Relaxed surfaces of MgBeTe2 (I-42d)

Miller indices refer to the conventional cell with roughly a = 6.1 Å, c = 11.6 Å. A slab's termination, or an adsorbate's site, needn't be the most stable one. Unless it was free, the lattice is the bulk crystal's, which may come from another functional.

A (110) slab (6 Be, 6 Mg and 12 Te atoms), relaxed in r2SCAN:
24
Lattice="7.3064 0 0 -2.1341 6.9877 0 0 0 25.5685" pbc="T T F"
Te -1.038 5.956 7.015
Te 3.845 2.871 7.388
Mg 3.403 0.196 7.822
Be 6.01 3.771 7.876
Te 0.281 2.696 9.322
Mg -2.071 6.894 9.414
Be 2.661 3.434 9.461
Te 2.671 5.89 9.786
Te 3.704 2.401 11.49
Mg -1.009 3.416 11.714
Te -0.796 6.206 11.832
Be 1.576 6.922 11.751
Te 2.857 6.206 13.737
Be -2.078 6.922 13.818
Mg 2.645 3.416 13.854
Te 0.051 2.401 14.079
Te -0.982 5.89 15.783
Be -0.992 3.434 16.108
Te 3.934 2.696 16.246
Mg 1.582 6.894 16.154
Mg 7.057 0.196 17.747
Be 2.357 3.771 17.692
Te 0.192 2.871 18.181
Te 2.615 5.956 18.554

A (102) slab (10 Be, 10 Mg and 20 Te atoms), relaxed in r2SCAN:
40
Lattice="6.1474 0 0 0 17.0033 0 0 0 23.1853" pbc="T T F"
Te 4.693 2.405 7.042
Te 4.899 6.353 7.201
Te 4.301 14.85 7.158
Te 4.527 10.299 7.393
Mg 5.812 0.024 7.754
Mg 5.807 12.668 7.786
Be 5.832 4.293 7.909
Be 5.841 8.403 7.95
Te 1.618 8.572 9.339
Mg 3.219 2.077 9.379
Mg 3.215 6.29 9.413
Be 3.156 10.52 9.414
Te 1.89 12.65 9.401
Be 3.211 14.769 9.353
Te 1.394 4.183 9.571
Te 1.689 16.735 9.581
Te 4.695 14.881 11.37
Mg 0.09 12.555 11.545
Be 0.12 16.813 11.506
Te 4.969 1.931 11.593
Mg 0.09 8.31 11.64
Te 4.399 10.433 11.593
Be 0.12 4.053 11.68
Te 4.695 5.985 11.816
Te 1.689 4.131 13.604
Te 1.394 16.682 13.614
Mg 3.219 1.785 13.806
Be 3.211 6.096 13.832
Te 1.89 8.215 13.784
Be 3.156 10.346 13.771
Te 1.618 12.294 13.846
Mg 3.215 14.576 13.772
Be 5.841 12.463 15.235
Be 5.832 16.572 15.276
Mg 5.812 3.838 15.431
Mg 5.807 8.198 15.399
Te 4.527 10.567 15.792
Te 4.301 6.016 16.027
Te 4.899 14.513 15.984
Te 4.693 1.457 16.144

A (103) slab (16 Be, 16 Mg and 32 Te atoms), relaxed in r2SCAN with the first 22 atoms held:
64
Lattice="11.3562 0 0 3.3277 11.8359 0 0 0 27.529" pbc="T T F"
Te 4.015 3.66 11.556
Te 5.679 9.578 11.556
Be 5.387 1.678 12.113
Be 7.051 7.596 12.113
Te 7.737 2.334 12.526
Te 9.401 8.252 12.526
Be 9.402 0.55 12.939
Be 11.065 6.468 12.939
Te 11.606 1.526 13.497
Te 13.27 7.444 13.497
Mg 3.723 5.339 13.764
Mg 5.387 11.257 13.764
Te 4.556 0.596 14.177
Te 6.22 6.514 14.177
Mg 7.738 4.21 14.59
Mg 9.402 10.128 14.59
Te 10.38 5.064 14.858
Te 12.044 10.982 14.858
Be 11.752 3.082 15.416
Be 13.416 9 15.416
Te 2.746 3.737 15.828
Te 4.41 9.655 15.828
Te 4.716 3.524 7.423
Te 6.493 10.082 7.37
Mg 3.586 1.024 7.751
Te 10.701 8.209 8.115
Te 9.179 2.363 8.172
Mg 7.979 8.004 8.391
Mg 6.566 1.974 8.621
Te 3.036 6.865 8.954
Be 10.305 0.686 9.341
Te 1.301 0.98 9.307
Be 12.067 6.636 9.256
Be 4.505 4.963 9.489
Be 6.187 10.894 9.613
Te 6.827 6.064 10.064
Te 5.231 0.101 10.22
Mg 8.718 4.008 10.412
Mg 10.399 9.776 10.368
Te 11.213 5.119 10.909
Te 12.876 10.94 10.936
Mg 3.09 8.555 11.152
Mg 1.397 2.851 11.333
Be 4.399 1.899 16.221
Be 5.994 7.835 16.287
Te 6.632 2.855 16.788
Te 8.284 8.795 16.755
Mg 8.392 0.696 17.217
Mg 10.084 6.701 17.162
Te 12.545 7.972 17.444
Te 10.962 1.958 17.489
Mg 2.834 5.817 18.029
Te 3.727 0.425 18.131
Be 6.989 4.793 18.146
Be 8.797 10.576 18.22
Mg 4.395 11.137 18.155
Te 5.455 6.576 18.292
Mg 2.197 2.588 18.552
Be 10.893 3.882 19.017
Be 12.668 9.742 19.121
Te 9.017 5.253 19.287
Te 10.729 11.14 19.386
Te 1.506 4.558 20.165
Te 3.164 10.306 20.332

A (100) slab (8 Be, 8 Mg and 16 Te atoms), relaxed in r2SCAN:
32
Lattice="6.1474 0 0 0 11.7452 0 0 0 26.6148" pbc="T T F"
Te 1.499 7.083 8.385
Te 4.214 10.287 8.565
Mg 5.222 1.013 8.655
Te 4.835 3.988 8.668
Te 1.708 1.564 9.041
Be 0.516 5.247 9.351
Mg 0.015 8.868 9.996
Mg 3.259 5.877 10.111
Be 3.011 11.596 10.239
Be 0.11 2.813 10.415
Te 4.663 1.339 11.66
Te 1.266 4.535 11.746
Te 1.78 10.165 11.787
Te 4.675 7.386 11.965
Mg 3.174 3.051 13.224
Be 3.051 8.692 13.264
Be 6.125 5.99 13.351
Mg 0.101 11.631 13.391
Te 1.601 7.296 14.65
Te 4.854 4.517 14.828
Te 4.34 10.147 14.869
Te 1.589 1.597 14.955
Be 3.184 0.123 16.2
Be 6.084 3.086 16.376
Mg 0.185 8.804 16.504
Mg 3.088 5.814 16.619
Be 3.59 9.434 17.264
Te 4.782 1.372 17.574
Te 1.762 10.693 17.946
Mg 2.149 1.924 17.959
Te 1.141 4.395 18.05
Te 4.573 7.599 18.23
